Relaxed surfaces of ErAgSb2 (P4/nmm)

Miller indices refer to the conventional cell with roughly a = 4.3 Å, c = 10.6 Å. A slab's termination, or an adsorbate's site, needn't be the most stable one. Unless it was free, the lattice is the bulk crystal's, which may come from another functional.

A (112) slab (8 Ag, 8 Er and 16 Sb atoms), relaxed in r2SCAN+rVV10:
32
Lattice="5.9956 0 0 0 12.13 0 0 0 23.7878" pbc="T T F"
Sb 0 11.53 7.499
Sb 1.47 3.099 7.868
Sb 4.525 3.099 7.868
Sb 0 6.723 7.985
Er 2.998 0.183 8.23
Er 2.998 5.864 8.217
Ag 1.44 9.165 8.156
Ag 4.556 9.165 8.156
Sb 2.998 10.064 10.299
Er 0 4.474 10.445
Ag 1.452 7.544 10.518
Ag 4.544 7.544 10.518
Sb 1.506 1.667 10.565
Sb 4.489 1.667 10.565
Er 0 10.968 10.629
Sb 2.998 5.212 11.071
Sb 0 8.676 12.717
Sb 1.491 0.09 13.223
Sb 4.504 0.09 13.223
Er 2.998 2.92 13.158
Ag 1.546 6.344 13.27
Ag 4.449 6.344 13.27
Er 2.998 9.414 13.343
Sb 0 3.824 13.489
Er 0 1.575 15.558
Ag 1.558 4.722 15.632
Ag 4.437 4.722 15.632
Er 0 8.023 15.57
Sb 2.998 7.165 15.803
Sb 1.527 10.789 15.92
Sb 4.468 10.789 15.92
Sb 2.998 2.358 16.289

A (102) slab (8 Ag, 8 Er and 16 Sb atoms), relaxed in r2SCAN+rVV10:
32
Lattice="4.2395 0 0 0 13.5308 0 0 0 26.8436" pbc="T T F"
Sb 1.06 4.587 7.455
Sb 1.06 8.617 7.881
Ag 1.06 11.359 7.956
Er 1.06 1.491 8.162
Sb 3.18 12.997 8.658
Sb 3.18 3.607 9.224
Er 3.18 6.706 9.255
Ag 3.18 9.98 9.251
Ag 1.06 8.85 10.833
Er 1.06 12.4 11.04
Sb 1.06 2.166 11.074
Sb 1.06 6.031 11.402
Sb 3.18 10.394 12.088
Sb 3.18 0.81 12.585
Er 3.18 4.051 12.576
Ag 3.18 7.564 12.577
Ag 1.06 6.214 14.266
Er 1.06 9.728 14.267
Sb 1.06 12.968 14.259
Sb 1.06 3.384 14.756
Sb 3.18 7.747 15.442
Er 3.18 1.378 15.804
Sb 3.18 11.612 15.769
Ag 3.18 4.928 16.01
Ag 1.06 3.798 17.593
Er 1.06 7.072 17.589
Sb 1.06 10.171 17.62
Sb 1.06 0.781 18.186
Er 3.18 12.287 18.682
Ag 3.18 2.419 18.887
Sb 3.18 5.161 18.962
Sb 3.18 9.191 19.389

A (001) slab (8 Ag, 8 Er and 16 Sb atoms), relaxed in r2SCAN+rVV10:
32
Lattice="4.2395 0 0 0 8.479 0 0 0 36.3693" pbc="T T F"
Sb 3.18 3.636 7.561
Sb 1.06 5.49 7.93
Er 1.06 3.315 10.191
Er 1.06 7.329 10.526
Sb 3.18 1.055 10.679
Sb 3.18 5.296 11.112
Ag 1.06 1.068 12.828
Ag 3.18 3.059 12.912
Ag 1.06 5.284 13.036
Ag 3.18 7.53 12.954
Sb 1.06 3.126 14.84
Sb 1.06 7.461 14.858
Er 3.18 1.057 15.804
Er 3.18 5.295 15.754
Sb 1.06 1.056 18.199
Sb 3.18 3.184 18.17
Sb 1.06 5.304 18.169
Sb 3.18 7.415 18.201
Er 1.06 3.182 20.565
Er 1.06 7.424 20.615
Sb 3.18 1.114 21.529
Sb 3.18 5.257 21.511
Ag 3.18 7.434 23.334
Ag 1.06 5.189 23.415
Ag 1.06 1.181 23.457
Ag 3.18 3.172 23.541
Sb 1.06 7.423 25.257
Sb 1.06 3.184 25.69
Er 3.18 5.389 25.844
Er 3.18 0.925 26.178
Sb 3.18 7.228 28.439
Sb 1.06 0.603 28.809

A (103) slab (8 Ag, 8 Er and 16 Sb atoms), relaxed in r2SCAN+rVV10:
32
Lattice="4.2395 0 0 0 16.5212 0 0 0 25.0291" pbc="T T F"
Sb 1.06 4.524 7.51
Sb 3.18 15.994 7.784
Ag 1.06 7.252 8.014
Er 3.18 2.537 8.639
Sb 1.06 14.22 8.66
Er 1.06 10.918 8.908
Sb 3.18 8.777 8.986
Ag 3.18 5.689 9.079
Sb 1.06 1.332 10.392
Ag 1.06 4.278 10.472
Sb 3.18 12.632 10.48
Er 3.18 15.669 10.992
Er 1.06 7.744 11.225
Ag 3.18 2.672 11.819
Sb 1.06 10.983 11.885
Sb 3.18 5.56 11.968
Sb 3.18 9.207 13.144
Sb 1.06 14.63 13.061
Ag 1.06 0.997 13.21
Er 3.18 12.447 13.804
Er 1.06 4.522 14.037
Sb 1.06 7.559 14.549
Sb 3.18 2.337 14.637
Ag 3.18 15.912 14.557
Ag 1.06 14.501 15.95
Sb 1.06 11.413 16.043
Er 3.18 9.272 16.121
Er 1.06 1.132 16.39
Sb 3.18 5.97 16.37
Ag 3.18 12.938 17.015
Sb 1.06 4.196 17.245
Sb 3.18 15.666 17.519

A (111) slab (16 Ag, 16 Er and 32 Sb atoms), relaxed in r2SCAN+rVV10:
64
Lattice="5.9956 0 0 0 21.925 0 0 0 26.8141" pbc="T T F"
Ag 1.522 20.932 7.965
Ag 4.473 20.932 7.965
Sb 2.998 18.629 8.154
Sb 0 7.856 8.596
Er 0 17.792 8.594
Er 2.998 7.245 8.813
Sb 1.533 15.057 8.917
Sb 4.462 15.057 8.917
Sb 1.483 4.449 8.976
Sb 4.513 4.449 8.976
Sb 0 0.852 9.264
Sb 2.998 11.383 9.421
Er 2.998 1.666 9.897
Er 0 12.336 9.976
Ag 1.485 9.317 10.62
Ag 4.511 9.317 10.62
Ag 1.478 20.173 10.585
Ag 4.517 20.173 10.585
Er 2.998 17.044 11.104
Er 0 6.219 11.347
Sb 0 17.898 11.478
Sb 2.998 7.004 11.703
Sb 1.504 3.514 11.943
Sb 4.492 3.514 11.943
Sb 1.485 14.375 11.9
Sb 4.511 14.375 11.9
Sb 2.998 21.777 12.342
Er 0 0.724 12.553
Sb 0 10.815 12.605
Er 2.998 11.659 12.643
Ag 1.544 19.434 13.345
Ag 4.452 19.434 13.345
Ag 1.454 8.535 13.469
Ag 4.542 8.535 13.469
Er 0 16.31 14.171
Sb 2.998 17.154 14.209
Er 2.998 5.32 14.261
Sb 0 6.191 14.473
Sb 1.494 2.53 14.871
Sb 4.502 2.53 14.871
Sb 1.513 13.593 14.914
Sb 4.482 13.593 14.914
Sb 0 20.965 15.111
Sb 2.998 10.071 15.336
Er 2.998 21.75 15.467
Er 0 10.924 15.71
Ag 1.52 7.796 16.229
Ag 4.476 7.796 16.229
Ag 1.513 18.652 16.194
Ag 4.483 18.652 16.194
Er 2.998 15.632 16.838
Er 0 4.378 16.917
Sb 0 16.586 17.393
Sb 2.998 5.192 17.55
Sb 1.515 1.595 17.838
Sb 4.48 1.595 17.838
Sb 1.465 12.912 17.897
Sb 4.531 12.912 17.897
Er 0 20.724 18.001
Er 2.998 10.176 18.22
Sb 2.998 20.112 18.218
Sb 0 9.339 18.66
Ag 1.476 7.037 18.849
Ag 4.52 7.037 18.849

A (104) slab (10 Ag, 10 Er and 20 Sb atoms), relaxed in r2SCAN+rVV10:
40
Lattice="4.2395 0 0 0 19.9691 0 0 0 26.4075" pbc="T T F"
Sb 1.06 3.688 7.544
Sb 1.06 16.653 8.174
Ag 1.06 6.292 8.354
Er 3.18 1.708 8.472
Sb 3.18 14.925 9.149
Ag 3.18 4.62 9.329
Sb 3.18 7.542 9.614
Sb 1.06 19.905 9.692
Er 1.06 9.625 9.776
Sb 1.06 12.784 10.082
Ag 1.06 2.88 10.449
Er 3.18 17.712 10.457
Ag 3.18 1.068 11.488
Sb 3.18 11.177 11.48
Er 1.06 6.169 11.652
Sb 3.18 3.878 12.113
Sb 1.06 16.382 12.215
Er 3.18 14.133 12.337
Ag 1.06 19.249 12.551
Sb 1.06 9.27 12.738
Sb 3.18 7.435 13.67
Ag 3.18 17.424 13.856
Er 1.06 2.571 14.071
Sb 3.18 0.322 14.193
Sb 1.06 12.826 14.294
Er 3.18 10.535 14.755
Sb 1.06 5.528 14.928
Ag 1.06 15.636 14.92
Ag 3.18 13.824 15.958
Er 1.06 18.962 15.95
Sb 3.18 3.92 16.326
Er 3.18 7.079 16.631
Sb 3.18 16.768 16.716
Sb 1.06 9.162 16.793
Ag 1.06 12.084 17.078
Sb 1.06 1.779 17.259
Er 1.06 14.996 17.936
Ag 3.18 10.412 18.054
Sb 3.18 0.052 18.233
Sb 3.18 13.016 18.864
